Relaxed structures from a DFT study of an adlayer of CH3 on Al-terminated RuAl(100)

They can include metastable forms and reference structures, such as a clean host or a free molecule. Learned potentials proposed many of the starting structures, and made any amorphous part.

A slab (Al48CH3Ru36), relaxed in rev-vdW-DF2 with the first 48 atoms held:
88
Lattice="10.7907 0 0 -4.1503 9.9606 0 0 0 25" pbc="T T F"
Al 0 0 6
Al 4.15 0.83 6
Al 8.3 1.66 6
Al 1.66 2.49 6
Al 5.81 3.32 6
Al -0.83 4.15 6
Al 3.32 4.98 6
Al 7.471 5.81 6
Al 0.83 6.64 6
Al 4.98 7.471 6
Al -1.66 8.3 6
Al 2.49 9.131 6
Ru 2.075 0.415 7.496
Ru 6.225 1.245 7.496
Ru -0.415 2.075 7.496
Ru 3.735 2.905 7.496
Ru 7.886 3.735 7.496
Ru 1.245 4.565 7.496
Ru 5.395 5.395 7.496
Ru -1.245 6.225 7.496
Ru 2.905 7.056 7.496
Ru 7.055 7.886 7.496
Ru 0.415 8.716 7.496
Ru 4.565 9.546 7.496
Al 0 0 8.993
Al 4.15 0.83 8.993
Al 8.3 1.66 8.993
Al 1.66 2.49 8.993
Al 5.81 3.32 8.993
Al -0.83 4.15 8.993
Al 3.32 4.98 8.993
Al 7.471 5.81 8.993
Al 0.83 6.64 8.993
Al 4.98 7.471 8.993
Al -1.66 8.3 8.993
Al 2.49 9.131 8.993
Ru 2.075 0.415 10.489
Ru 6.225 1.245 10.489
Ru -0.415 2.075 10.489
Ru 3.735 2.905 10.489
Ru 7.886 3.735 10.489
Ru 1.245 4.565 10.489
Ru 5.395 5.395 10.489
Ru -1.245 6.225 10.489
Ru 2.905 7.056 10.489
Ru 7.055 7.886 10.489
Ru 0.415 8.716 10.489
Ru 4.565 9.546 10.489
Al 4.152 0.829 11.966
Al 8.301 1.648 11.973
Al 1.66 2.49 11.965
Al 5.81 3.332 11.973
Al -0.832 4.152 11.966
Al 3.324 4.986 11.972
Al 7.47 5.81 11.973
Al 0.841 6.644 11.973
Al 4.98 7.47 11.992
Al -1.671 8.296 11.973
Al 2.49 9.131 11.973
Al 6.637 9.955 11.972
Ru 2.075 0.417 13.522
Ru 6.221 1.254 13.529
Ru -0.413 2.076 13.522
Ru 3.734 2.904 13.522
Ru 7.89 3.726 13.528
Ru 1.244 4.563 13.522
Ru 5.394 5.422 13.543
Ru -1.236 6.225 13.529
Ru 2.93 7.064 13.542
Ru 7.03 7.878 13.54
Ru 0.405 8.716 13.527
Ru 4.568 9.519 13.54
Al 4.149 0.83 14.795
Al 8.306 1.633 14.787
Al 1.66 2.49 14.793
Al 5.806 3.347 14.787
Al -0.829 4.149 14.795
Al 3.322 4.983 14.783
Al 7.473 5.808 14.787
Al 0.857 6.646 14.787
Al -1.687 8.295 14.787
Al 2.487 9.132 14.787
Al 6.637 9.956 14.786
Al 4.979 7.468 15.118
C 4.97 7.462 17.128
H 4.41 6.604 17.539
H 5.99 7.409 17.547
H 4.504 8.375 17.541

A slab (Al48C3H9Ru36), relaxed in rev-vdW-DF2 with the first 48 atoms held:
96
Lattice="10.7907 0 0 -4.1503 9.9606 0 0 0 25" pbc="T T F"
Al 0 0 6
Al 4.15 0.83 6
Al 8.3 1.66 6
Al 1.66 2.49 6
Al 5.81 3.32 6
Al -0.83 4.15 6
Al 3.32 4.98 6
Al 7.471 5.81 6
Al 0.83 6.64 6
Al 4.98 7.471 6
Al -1.66 8.3 6
Al 2.49 9.131 6
Ru 2.075 0.415 7.496
Ru 6.225 1.245 7.496
Ru -0.415 2.075 7.496
Ru 3.735 2.905 7.496
Ru 7.886 3.735 7.496
Ru 1.245 4.565 7.496
Ru 5.395 5.395 7.496
Ru -1.245 6.225 7.496
Ru 2.905 7.056 7.496
Ru 7.055 7.886 7.496
Ru 0.415 8.716 7.496
Ru 4.565 9.546 7.496
Al 0 0 8.993
Al 4.15 0.83 8.993
Al 8.3 1.66 8.993
Al 1.66 2.49 8.993
Al 5.81 3.32 8.993
Al -0.83 4.15 8.993
Al 3.32 4.98 8.993
Al 7.471 5.81 8.993
Al 0.83 6.64 8.993
Al 4.98 7.471 8.993
Al -1.66 8.3 8.993
Al 2.49 9.131 8.993
Ru 2.075 0.415 10.489
Ru 6.225 1.245 10.489
Ru -0.415 2.075 10.489
Ru 3.735 2.905 10.489
Ru 7.886 3.735 10.489
Ru 1.245 4.565 10.489
Ru 5.395 5.395 10.489
Ru -1.245 6.225 10.489
Ru 2.905 7.056 10.489
Ru 7.055 7.886 10.489
Ru 0.415 8.716 10.489
Ru 4.565 9.546 10.489
Al 4.15 0.83 11.969
Al 8.299 1.671 11.997
Al 1.64 2.484 11.974
Al 5.814 3.324 11.971
Al -0.828 4.131 11.98
Al 3.332 4.984 11.966
Al 7.47 5.811 11.996
Al 0.818 6.637 11.966
Al 4.978 7.489 11.979
Al -1.663 8.296 11.971
Al 2.51 9.136 11.974
Al 6.642 9.95 11.997
Ru 2.059 0.413 13.521
Ru 6.241 1.248 13.521
Ru 3.726 2.905 13.508
Ru 7.885 3.745 13.531
Ru 1.255 4.567 13.512
Ru 5.421 5.412 13.529
Ru -1.27 6.207 13.528
Ru 2.896 7.053 13.513
Ru 7.056 7.877 13.53
Ru 0.424 8.715 13.509
Ru -0.446 2.019 13.566
Ru 4.597 9.602 13.564
Al 4.15 0.83 14.774
Al 1.634 2.481 14.78
Al 5.813 3.325 14.769
Al -0.827 4.12 14.774
Al 3.346 4.985 14.784
Al 0.804 6.635 14.783
Al 4.978 7.502 14.771
Al -1.663 8.296 14.765
Al 2.516 9.14 14.779
Al 8.273 1.701 15.12
Al 7.47 5.816 15.106
Al -4.123 9.918 15.122
C 8.106 1.763 17.117
C 7.476 5.835 17.109
C -3.961 9.843 17.119
H 7.167 2.26 17.422
H -3.025 9.34 17.421
H 7.691 4.839 17.532
H 6.506 6.159 17.525
H -2.554 6.526 17.513
H 8.095 0.754 17.565
H 0.2 0.886 17.577
H 8.93 2.314 17.601
H 6.004 9.287 17.593

A slab (Al48C3H9Ru36), relaxed in rev-vdW-DF2 with the first 48 atoms held:
96
Lattice="10.7907 0 0 -4.1503 9.9606 0 0 0 25" pbc="T T F"
Al 0 0 6
Al 4.15 0.83 6
Al 8.3 1.66 6
Al 1.66 2.49 6
Al 5.81 3.32 6
Al -0.83 4.15 6
Al 3.32 4.98 6
Al 7.471 5.81 6
Al 0.83 6.64 6
Al 4.98 7.471 6
Al -1.66 8.3 6
Al 2.49 9.131 6
Ru 2.075 0.415 7.496
Ru 6.225 1.245 7.496
Ru -0.415 2.075 7.496
Ru 3.735 2.905 7.496
Ru 7.886 3.735 7.496
Ru 1.245 4.565 7.496
Ru 5.395 5.395 7.496
Ru -1.245 6.225 7.496
Ru 2.905 7.056 7.496
Ru 7.055 7.886 7.496
Ru 0.415 8.716 7.496
Ru 4.565 9.546 7.496
Al 0 0 8.993
Al 4.15 0.83 8.993
Al 8.3 1.66 8.993
Al 1.66 2.49 8.993
Al 5.81 3.32 8.993
Al -0.83 4.15 8.993
Al 3.32 4.98 8.993
Al 7.471 5.81 8.993
Al 0.83 6.64 8.993
Al 4.98 7.471 8.993
Al -1.66 8.3 8.993
Al 2.49 9.131 8.993
Ru 2.075 0.415 10.489
Ru 6.225 1.245 10.489
Ru -0.415 2.075 10.489
Ru 3.735 2.905 10.489
Ru 7.886 3.735 10.489
Ru 1.245 4.565 10.489
Ru 5.395 5.395 10.489
Ru -1.245 6.225 10.489
Ru 2.905 7.056 10.489
Ru 7.055 7.886 10.489
Ru 0.415 8.716 10.489
Ru 4.565 9.546 10.489
Al 4.139 0.828 11.972
Al 8.295 1.666 11.978
Al 1.657 2.486 11.966
Al 5.815 3.312 11.972
Al -0.828 4.139 11.972
Al 3.33 4.995 11.972
Al 7.467 5.823 11.992
Al 0.821 6.641 11.972
Al 4.983 7.474 11.98
Al -1.653 8.299 11.978
Al 2.504 9.133 11.992
Al 6.633 9.947 11.997
Ru 2.041 0.408 13.53
Ru 6.218 1.215 13.531
Ru -0.409 2.04 13.527
Ru 3.733 2.914 13.509
Ru 7.881 3.77 13.525
Ru 1.254 4.566 13.511
Ru 5.424 5.392 13.53
Ru -1.27 6.207 13.529
Ru 2.891 7.081 13.529
Ru 7.065 7.891 13.54
Ru 0.448 8.724 13.523
Ru 4.567 9.557 13.541
Al 4.123 0.826 14.78
Al 8.293 1.683 14.774
Al 1.659 2.487 14.785
Al 5.817 3.298 14.78
Al -0.824 4.123 14.779
Al 3.34 5.01 14.78
Al 0.807 6.639 14.78
Al 4.983 7.475 14.763
Al -1.636 8.301 14.772
Al 7.462 5.842 15.105
Al 2.523 9.136 15.104
Al 6.623 9.929 15.113
C 7.448 5.837 17.11
C 2.518 9.125 17.109
C 6.644 9.946 17.116
H 6.914 0.155 17.531
H 0.292 0.973 17.517
H 7.287 4.825 17.519
H -2.39 6.203 17.531
H 6.652 6.482 17.522
H 3.251 8.412 17.524
H 1.531 8.841 17.514
H -3.434 9.21 17.529
H 5.655 9.706 17.543

A slab (Al48C3H9Ru36), relaxed in rev-vdW-DF2 with the first 48 atoms held:
96
Lattice="10.7907 0 0 -4.1503 9.9606 0 0 0 25" pbc="T T F"
Al 0 0 6
Al 4.15 0.83 6
Al 8.3 1.66 6
Al 1.66 2.49 6
Al 5.81 3.32 6
Al -0.83 4.15 6
Al 3.32 4.98 6
Al 7.471 5.81 6
Al 0.83 6.64 6
Al 4.98 7.471 6
Al -1.66 8.3 6
Al 2.49 9.131 6
Ru 2.075 0.415 7.496
Ru 6.225 1.245 7.496
Ru -0.415 2.075 7.496
Ru 3.735 2.905 7.496
Ru 7.886 3.735 7.496
Ru 1.245 4.565 7.496
Ru 5.395 5.395 7.496
Ru -1.245 6.225 7.496
Ru 2.905 7.056 7.496
Ru 7.055 7.886 7.496
Ru 0.415 8.716 7.496
Ru 4.565 9.546 7.496
Al 0 0 8.993
Al 4.15 0.83 8.993
Al 8.3 1.66 8.993
Al 1.66 2.49 8.993
Al 5.81 3.32 8.993
Al -0.83 4.15 8.993
Al 3.32 4.98 8.993
Al 7.471 5.81 8.993
Al 0.83 6.64 8.993
Al 4.98 7.471 8.993
Al -1.66 8.3 8.993
Al 2.49 9.131 8.993
Ru 2.075 0.415 10.489
Ru 6.225 1.245 10.489
Ru -0.415 2.075 10.489
Ru 3.735 2.905 10.489
Ru 7.886 3.735 10.489
Ru 1.245 4.565 10.489
Ru 5.395 5.395 10.489
Ru -1.245 6.225 10.489
Ru 2.905 7.056 10.489
Ru 7.055 7.886 10.489
Ru 0.415 8.716 10.489
Ru 4.565 9.546 10.489
Al 4.155 0.822 11.972
Al 8.302 1.649 11.972
Al 1.669 2.505 11.972
Al 5.807 3.333 11.992
Al -0.84 4.151 11.972
Al 3.322 4.984 11.98
Al 7.478 5.809 11.978
Al 0.844 6.644 11.992
Al 4.973 7.457 11.997
Al -1.671 8.298 11.972
Al 2.485 9.137 11.978
Al 6.637 9.956 11.966
Ru 2.072 0.424 13.509
Ru 6.221 1.279 13.525
Ru -0.407 2.076 13.511
Ru 3.764 2.902 13.53
Ru 7.86 3.717 13.529
Ru 1.23 4.591 13.528
Ru 5.405 5.4 13.54
Ru -1.212 6.234 13.523
Ru 2.907 7.066 13.541
Ru 7.021 7.879 13.53
Ru 0.408 8.686 13.531
Ru 4.571 9.51 13.527
Al 4.157 0.808 14.78
Al 8.306 1.632 14.779
Al 1.679 2.52 14.78
Al -0.853 4.149 14.78
Al 3.323 4.985 14.764
Al 7.495 5.811 14.772
Al -1.688 8.296 14.779
Al 2.482 9.154 14.773
Al 6.639 9.958 14.785
Al 5.801 3.351 15.105
Al 0.863 6.647 15.104
Al 4.962 7.438 15.112
C 5.787 3.345 17.11
C 0.86 6.641 17.109
C 4.982 7.453 17.116
H 5.549 2.347 17.517
H 6.765 3.637 17.532
H 5.042 4.047 17.522
H 1.494 5.839 17.525
H -0.155 6.489 17.516
H 5.737 6.762 17.528
H 4.009 7.153 17.542
H 1.233 7.592 17.529
H 5.21 8.456 17.518

A slab (Al48C3H9Ru36), relaxed in rev-vdW-DF2 with the first 48 atoms held:
96
Lattice="10.7907 0 0 -4.1503 9.9606 0 0 0 25" pbc="T T F"
Al 0 0 6
Al 4.15 0.83 6
Al 8.3 1.66 6
Al 1.66 2.49 6
Al 5.81 3.32 6
Al -0.83 4.15 6
Al 3.32 4.98 6
Al 7.471 5.81 6
Al 0.83 6.64 6
Al 4.98 7.471 6
Al -1.66 8.3 6
Al 2.49 9.131 6
Ru 2.075 0.415 7.496
Ru 6.225 1.245 7.496
Ru -0.415 2.075 7.496
Ru 3.735 2.905 7.496
Ru 7.886 3.735 7.496
Ru 1.245 4.565 7.496
Ru 5.395 5.395 7.496
Ru -1.245 6.225 7.496
Ru 2.905 7.056 7.496
Ru 7.055 7.886 7.496
Ru 0.415 8.716 7.496
Ru 4.565 9.546 7.496
Al 0 0 8.993
Al 4.15 0.83 8.993
Al 8.3 1.66 8.993
Al 1.66 2.49 8.993
Al 5.81 3.32 8.993
Al -0.83 4.15 8.993
Al 3.32 4.98 8.993
Al 7.471 5.81 8.993
Al 0.83 6.64 8.993
Al 4.98 7.471 8.993
Al -1.66 8.3 8.993
Al 2.49 9.131 8.993
Ru 2.075 0.415 10.489
Ru 6.225 1.245 10.489
Ru -0.415 2.075 10.489
Ru 3.735 2.905 10.489
Ru 7.886 3.735 10.489
Ru 1.245 4.565 10.489
Ru 5.395 5.395 10.489
Ru -1.245 6.225 10.489
Ru 2.905 7.056 10.489
Ru 7.055 7.886 10.489
Ru 0.415 8.716 10.489
Ru 4.565 9.546 10.489
Al 4.148 0.841 11.972
Al 8.296 1.669 11.972
Al 1.664 2.495 11.966
Al 5.815 3.314 11.978
Al -0.819 4.153 11.972
Al 3.328 4.993 11.997
Al 7.457 5.808 11.992
Al 0.823 6.642 11.978
Al 4.978 7.467 11.98
Al -1.651 8.3 11.972
Al 2.493 9.117 11.992
Al 6.631 9.946 11.972
Ru 2.066 0.414 13.51
Ru 6.23 1.211 13.524
Ru -0.412 2.067 13.51
Ru 3.729 2.94 13.529
Ru 7.893 3.765 13.531
Ru 1.279 4.573 13.529
Ru 5.394 5.385 13.54
Ru -1.279 6.217 13.524
Ru 2.896 7.05 13.54
Ru 7.07 7.861 13.529
Ru 0.44 8.734 13.53
Ru 4.537 9.549 13.529
Al 4.144 0.857 14.78
Al 8.293 1.682 14.78
Al 1.662 2.493 14.784
Al 5.819 3.297 14.773
Al -0.803 4.155 14.78
Al 0.805 6.639 14.772
Al 4.977 7.466 14.764
Al -1.637 8.302 14.78
Al 6.621 9.931 14.78
Al 3.339 5.01 15.113
Al 7.437 5.806 15.104
Al 2.498 9.098 15.105
C 3.32 4.988 17.116
C 7.439 5.818 17.109
C 2.509 9.101 17.11
H 6.585 0.163 17.519
H 2.804 4.097 17.514
H 7.258 4.814 17.531
H 4.339 4.985 17.539
H 2.806 5.871 17.534
H -2.387 6.166 17.516
H 6.659 6.481 17.523
H 1.665 8.527 17.531
H 3.432 8.657 17.522

A slab (Al48C6H18Ru36), relaxed in rev-vdW-DF2 with the first 48 atoms held:
108
Lattice="10.7907 0 0 -4.1503 9.9606 0 0 0 25" pbc="T T F"
Al 0 0 6
Al 4.15 0.83 6
Al 8.3 1.66 6
Al 1.66 2.49 6
Al 5.81 3.32 6
Al -0.83 4.15 6
Al 3.32 4.98 6
Al 7.471 5.81 6
Al 0.83 6.64 6
Al 4.98 7.471 6
Al -1.66 8.3 6
Al 2.49 9.131 6
Ru 2.075 0.415 7.496
Ru 6.225 1.245 7.496
Ru -0.415 2.075 7.496
Ru 3.735 2.905 7.496
Ru 7.886 3.735 7.496
Ru 1.245 4.565 7.496
Ru 5.395 5.395 7.496
Ru -1.245 6.225 7.496
Ru 2.905 7.056 7.496
Ru 7.055 7.886 7.496
Ru 0.415 8.716 7.496
Ru 4.565 9.546 7.496
Al 0 0 8.993
Al 4.15 0.83 8.993
Al 8.3 1.66 8.993
Al 1.66 2.49 8.993
Al 5.81 3.32 8.993
Al -0.83 4.15 8.993
Al 3.32 4.98 8.993
Al 7.471 5.81 8.993
Al 0.83 6.64 8.993
Al 4.98 7.471 8.993
Al -1.66 8.3 8.993
Al 2.49 9.131 8.993
Ru 2.075 0.415 10.489
Ru 6.225 1.245 10.489
Ru -0.415 2.075 10.489
Ru 3.735 2.905 10.489
Ru 7.886 3.735 10.489
Ru 1.245 4.565 10.489
Ru 5.395 5.395 10.489
Ru -1.245 6.225 10.489
Ru 2.905 7.056 10.489
Ru 7.055 7.886 10.489
Ru 0.415 8.716 10.489
Ru 4.565 9.546 10.489
Al 4.151 0.83 11.992
Al 8.289 1.666 11.99
Al 1.641 2.502 11.978
Al 5.81 3.32 11.969
Al -0.811 4.138 11.978
Al 3.332 4.974 11.99
Al 7.47 5.81 11.992
Al 0.82 6.649 11.99
Al 4.961 7.484 11.98
Al -1.66 8.3 11.97
Al 2.51 9.117 11.98
Al -4.14 9.952 11.99
Ru 2.083 0.429 13.508
Ru 6.218 1.229 13.511
Ru -0.452 2.019 13.54
Ru 3.725 2.893 13.508
Ru 7.896 3.747 13.508
Ru 1.283 4.621 13.54
Ru 5.403 5.411 13.511
Ru -1.252 6.212 13.508
Ru 2.868 6.999 13.546
Ru 7.044 7.872 13.511
Ru 0.426 8.729 13.511
Ru 4.603 9.602 13.546
Al 5.811 3.32 14.731
Al -1.66 8.3 14.731
Al 1.631 2.509 14.751
Al -0.801 4.131 14.75
Al 4.951 7.49 14.759
Al 2.519 9.111 14.758
Al 4.146 0.834 15.08
Al 8.249 1.697 15.093
Al 3.372 4.943 15.093
Al 7.476 5.806 15.08
Al 0.776 6.674 15.092
Al -4.096 9.927 15.092
C 4.132 0.848 17.078
C 8.125 1.811 17.086
C 3.498 4.829 17.086
C 7.492 5.792 17.078
C 0.623 6.747 17.085
C -3.941 9.853 17.085
H 7.285 2.454 17.401
H 4.342 4.191 17.4
H -0.288 7.286 17.4
H -3.031 9.312 17.398
H 0.269 0.898 17.535
H 5.024 1.348 17.492
H 3.25 1.373 17.484
H 9.037 2.241 17.534
H 2.589 4.395 17.535
H 6.597 5.299 17.494
H 8.37 5.26 17.482
H 0.567 5.742 17.535
H 7.514 6.813 17.497
H -0.032 9.787 17.497
H 7.974 0.825 17.558
H 3.646 5.816 17.557
H 1.48 7.259 17.556
H 5.992 9.343 17.557

A slab (Al48C6H18Ru36), relaxed in rev-vdW-DF2 with the first 48 atoms held:
108
Lattice="10.7907 0 0 -4.1503 9.9606 0 0 0 25" pbc="T T F"
Al 0 0 6
Al 4.15 0.83 6
Al 8.3 1.66 6
Al 1.66 2.49 6
Al 5.81 3.32 6
Al -0.83 4.15 6
Al 3.32 4.98 6
Al 7.471 5.81 6
Al 0.83 6.64 6
Al 4.98 7.471 6
Al -1.66 8.3 6
Al 2.49 9.131 6
Ru 2.075 0.415 7.496
Ru 6.225 1.245 7.496
Ru -0.415 2.075 7.496
Ru 3.735 2.905 7.496
Ru 7.886 3.735 7.496
Ru 1.245 4.565 7.496
Ru 5.395 5.395 7.496
Ru -1.245 6.225 7.496
Ru 2.905 7.056 7.496
Ru 7.055 7.886 7.496
Ru 0.415 8.716 7.496
Ru 4.565 9.546 7.496
Al 0 0 8.993
Al 4.15 0.83 8.993
Al 8.3 1.66 8.993
Al 1.66 2.49 8.993
Al 5.81 3.32 8.993
Al -0.83 4.15 8.993
Al 3.32 4.98 8.993
Al 7.471 5.81 8.993
Al 0.83 6.64 8.993
Al 4.98 7.471 8.993
Al -1.66 8.3 8.993
Al 2.49 9.131 8.993
Ru 2.075 0.415 10.489
Ru 6.225 1.245 10.489
Ru -0.415 2.075 10.489
Ru 3.735 2.905 10.489
Ru 7.886 3.735 10.489
Ru 1.245 4.565 10.489
Ru 5.395 5.395 10.489
Ru -1.245 6.225 10.489
Ru 2.905 7.056 10.489
Ru 7.055 7.886 10.489
Ru 0.415 8.716 10.489
Ru 4.565 9.546 10.489
Al 4.15 0.831 11.992
Al 8.29 1.669 11.99
Al 1.64 2.503 11.98
Al 5.81 3.32 11.97
Al -0.81 4.137 11.98
Al 3.331 4.972 11.99
Al 7.471 5.81 11.992
Al 0.818 6.647 11.99
Al 4.962 7.483 11.978
Al -1.66 8.3 11.97
Al 2.509 9.118 11.978
Al -4.138 9.954 11.99
Ru 2.083 0.43 13.511
Ru 6.218 1.231 13.508
Ru -0.453 2.019 13.546
Ru 3.723 2.892 13.511
Ru 7.897 3.748 13.511
Ru 1.283 4.622 13.546
Ru 5.403 5.409 13.508
Ru -1.253 6.21 13.511
Ru 2.868 6.999 13.54
Ru 7.045 7.873 13.508
Ru 0.425 8.728 13.508
Ru 4.603 9.602 13.54
Al 5.81 3.32 14.731
Al -1.66 8.3 14.731
Al 1.631 2.51 14.758
Al -0.801 4.131 14.759
Al 4.952 7.49 14.751
Al 2.519 9.111 14.751
Al 4.156 0.828 15.08
Al 8.246 1.694 15.093
Al 3.375 4.946 15.093
Al 7.465 5.814 15.08
Al 0.778 6.678 15.093
Al -4.098 9.923 15.093
C 4.173 0.823 17.078
C 8.092 1.764 17.086
C 3.529 4.873 17.086
C 7.45 5.825 17.078
C 0.652 6.791 17.086
C -3.973 9.808 17.086
H 7.181 2.302 17.401
H 4.446 4.343 17.399
H -0.195 7.425 17.401
H -3.123 9.177 17.4
H 4.953 0.157 17.485
H 3.21 0.484 17.497
H 8.036 0.758 17.534
H 4.362 1.829 17.491
H 7.429 4.804 17.495
H 3.574 5.878 17.537
H -2.445 6.319 17.494
H 6.572 6.356 17.484
H 1.56 7.229 17.535
H 5.912 9.365 17.534
H 0.315 0.835 17.559
H 8.948 2.276 17.559
H 2.678 4.351 17.557
H 0.509 5.803 17.557

A slab (Al48C6H18Ru36), relaxed in rev-vdW-DF2 with the first 48 atoms held:
108
Lattice="10.7907 0 0 -4.1503 9.9606 0 0 0 25" pbc="T T F"
Al 0 0 6
Al 4.15 0.83 6
Al 8.3 1.66 6
Al 1.66 2.49 6
Al 5.81 3.32 6
Al -0.83 4.15 6
Al 3.32 4.98 6
Al 7.471 5.81 6
Al 0.83 6.64 6
Al 4.98 7.471 6
Al -1.66 8.3 6
Al 2.49 9.131 6
Ru 2.075 0.415 7.496
Ru 6.225 1.245 7.496
Ru -0.415 2.075 7.496
Ru 3.735 2.905 7.496
Ru 7.886 3.735 7.496
Ru 1.245 4.565 7.496
Ru 5.395 5.395 7.496
Ru -1.245 6.225 7.496
Ru 2.905 7.056 7.496
Ru 7.055 7.886 7.496
Ru 0.415 8.716 7.496
Ru 4.565 9.546 7.496
Al 0 0 8.993
Al 4.15 0.83 8.993
Al 8.3 1.66 8.993
Al 1.66 2.49 8.993
Al 5.81 3.32 8.993
Al -0.83 4.15 8.993
Al 3.32 4.98 8.993
Al 7.471 5.81 8.993
Al 0.83 6.64 8.993
Al 4.98 7.471 8.993
Al -1.66 8.3 8.993
Al 2.49 9.131 8.993
Ru 2.075 0.415 10.489
Ru 6.225 1.245 10.489
Ru -0.415 2.075 10.489
Ru 3.735 2.905 10.489
Ru 7.886 3.735 10.489
Ru 1.245 4.565 10.489
Ru 5.395 5.395 10.489
Ru -1.245 6.225 10.489
Ru 2.905 7.056 10.489
Ru 7.055 7.886 10.489
Ru 0.415 8.716 10.489
Ru 4.565 9.546 10.489
Al 4.161 0.846 11.978
Al 8.305 1.667 11.988
Al 1.655 2.483 11.988
Al 5.8 3.304 11.978
Al -0.82 4.166 11.978
Al 3.325 4.988 11.988
Al 7.466 5.803 11.988
Al 0.82 6.624 11.978
Al 4.991 7.487 11.978
Al -1.655 8.308 11.988
Al 2.485 9.123 11.988
Al 6.63 9.944 11.978
Ru 2.075 0.415 13.506
Ru 6.277 1.21 13.54
Ru -0.415 2.075 13.505
Ru 3.684 2.94 13.54
Ru 7.886 3.735 13.506
Ru 1.296 4.531 13.54
Ru 5.395 5.395 13.505
Ru -1.296 6.26 13.54
Ru 2.905 7.055 13.506
Ru 7.107 7.851 13.54
Ru 0.415 8.716 13.505
Ru 4.514 9.58 13.54
Al 4.165 0.853 14.744
Al 5.795 3.297 14.744
Al -0.815 4.173 14.744
Al 0.815 6.617 14.744
Al 4.995 7.494 14.744
Al 6.625 9.937 14.744
Al 8.33 1.706 15.096
Al 1.63 2.445 15.096
Al 3.35 5.026 15.096
Al 7.441 5.765 15.096
Al -1.63 8.346 15.096
Al 2.46 9.085 15.096
C 8.422 1.845 17.088
C 1.538 2.305 17.088
C 3.443 5.165 17.088
C 7.349 5.625 17.088
C -1.538 8.485 17.088
C 2.368 8.945 17.088
H 0.905 1.456 17.4
H 9.053 2.695 17.4
H 6.718 4.774 17.4
H 4.076 6.014 17.4
H 1.737 8.095 17.4
H -0.908 9.336 17.4
H 7.429 1.999 17.544
H 2.53 2.149 17.545
H 2.451 5.321 17.545
H 8.342 5.471 17.544
H -2.531 8.639 17.544
H 3.361 8.79 17.544
H 8.848 0.941 17.555
H 1.113 3.21 17.554
H 3.868 4.26 17.554
H 6.922 6.528 17.555
H -1.112 7.581 17.554
H 1.942 9.849 17.554

A slab (Al48C6H18Ru36), relaxed in rev-vdW-DF2 with the first 48 atoms held:
108
Lattice="10.7907 0 0 -4.1503 9.9606 0 0 0 25" pbc="T T F"
Al 0 0 6
Al 4.15 0.83 6
Al 8.3 1.66 6
Al 1.66 2.49 6
Al 5.81 3.32 6
Al -0.83 4.15 6
Al 3.32 4.98 6
Al 7.471 5.81 6
Al 0.83 6.64 6
Al 4.98 7.471 6
Al -1.66 8.3 6
Al 2.49 9.131 6
Ru 2.075 0.415 7.496
Ru 6.225 1.245 7.496
Ru -0.415 2.075 7.496
Ru 3.735 2.905 7.496
Ru 7.886 3.735 7.496
Ru 1.245 4.565 7.496
Ru 5.395 5.395 7.496
Ru -1.245 6.225 7.496
Ru 2.905 7.056 7.496
Ru 7.055 7.886 7.496
Ru 0.415 8.716 7.496
Ru 4.565 9.546 7.496
Al 0 0 8.993
Al 4.15 0.83 8.993
Al 8.3 1.66 8.993
Al 1.66 2.49 8.993
Al 5.81 3.32 8.993
Al -0.83 4.15 8.993
Al 3.32 4.98 8.993
Al 7.471 5.81 8.993
Al 0.83 6.64 8.993
Al 4.98 7.471 8.993
Al -1.66 8.3 8.993
Al 2.49 9.131 8.993
Ru 2.075 0.415 10.489
Ru 6.225 1.245 10.489
Ru -0.415 2.075 10.489
Ru 3.735 2.905 10.489
Ru 7.886 3.735 10.489
Ru 1.245 4.565 10.489
Ru 5.395 5.395 10.489
Ru -1.245 6.225 10.489
Ru 2.905 7.056 10.489
Ru 7.055 7.886 10.489
Ru 0.415 8.716 10.489
Ru 4.565 9.546 10.489
Al 4.154 0.822 11.988
Al 8.29 1.651 11.995
Al 1.642 2.497 11.971
Al 5.804 3.334 11.971
Al -0.824 4.136 11.971
Al 3.338 4.974 11.971
Al 7.481 5.819 11.995
Al 0.827 6.649 11.988
Al 4.966 7.486 11.996
Al -1.679 8.295 11.979
Al 2.509 9.136 11.979
Al -4.136 9.945 11.996
Ru 2.085 0.426 13.506
Ru 6.216 1.253 13.51
Ru -0.458 2.015 13.537
Ru 3.731 2.867 13.512
Ru 7.885 3.735 13.497
Ru 1.249 4.603 13.512
Ru 5.438 5.455 13.537
Ru -1.236 6.218 13.509
Ru 2.896 7.045 13.505
Ru 0.415 8.715 13.512
Ru 6.993 7.862 13.564
Ru 4.628 9.569 13.564
Al 5.807 3.346 14.749
Al -0.827 4.124 14.748
Al -1.687 8.294 14.735
Al 2.518 9.137 14.735
Al 1.625 2.504 14.751
Al 3.354 4.966 14.75
Al 4.155 0.801 15.079
Al 8.251 1.672 15.093
Al 7.52 5.799 15.093
Al 0.825 6.669 15.079
Al 4.913 7.488 15.113
Al -4.083 9.944 15.113
C 0.325 0.057 17.096
C 4.167 0.784 17.078
C 8.115 1.789 17.086
C 7.657 5.683 17.086
C 0.815 6.684 17.078
C 4.657 7.412 17.096
H 0.76 1.027 17.401
H 7.288 2.452 17.395
H 8.481 5.017 17.395
H 4.233 6.439 17.403
H 3.946 8.185 17.441
H -3.123 9.238 17.441
H 5.192 0.842 17.482
H 3.606 1.635 17.502
H 9.035 2.189 17.544
H 6.736 5.287 17.545
H 1.395 5.845 17.5
H -0.208 6.603 17.483
H 1.251 7.61 17.489
H -0.44 9.827 17.488
H 7.93 0.806 17.552
H 7.845 6.665 17.551
H 5.588 7.553 17.663
H 6.033 9.888 17.663
